Relaxed surfaces of ScTe (P4/nmm)

Miller indices refer to the conventional cell with roughly a = 4.0 Å, c = 6.2 Å. A slab's termination, or an adsorbate's site, needn't be the most stable one. Unless it was free, the lattice is the bulk crystal's, which may come from another functional.

A (001) slab (6 Sc and 6 Te atoms), relaxed in r2SCAN+rVV10:
12
Lattice="4.019 0 0 0 4.019 0 0 0 30.8951" pbc="T T F"
Te 3.014 3.014 7.359
Sc 1.005 1.005 8.158
Sc 3.014 3.014 10.297
Te 1.005 1.005 11.037
Te 3.014 3.014 13.668
Sc 1.005 1.005 14.32
Sc 3.014 3.014 16.575
Te 1.005 1.005 17.227
Te 3.014 3.014 19.858
Sc 1.005 1.005 20.598
Sc 3.014 3.014 22.737
Te 1.005 1.005 23.536
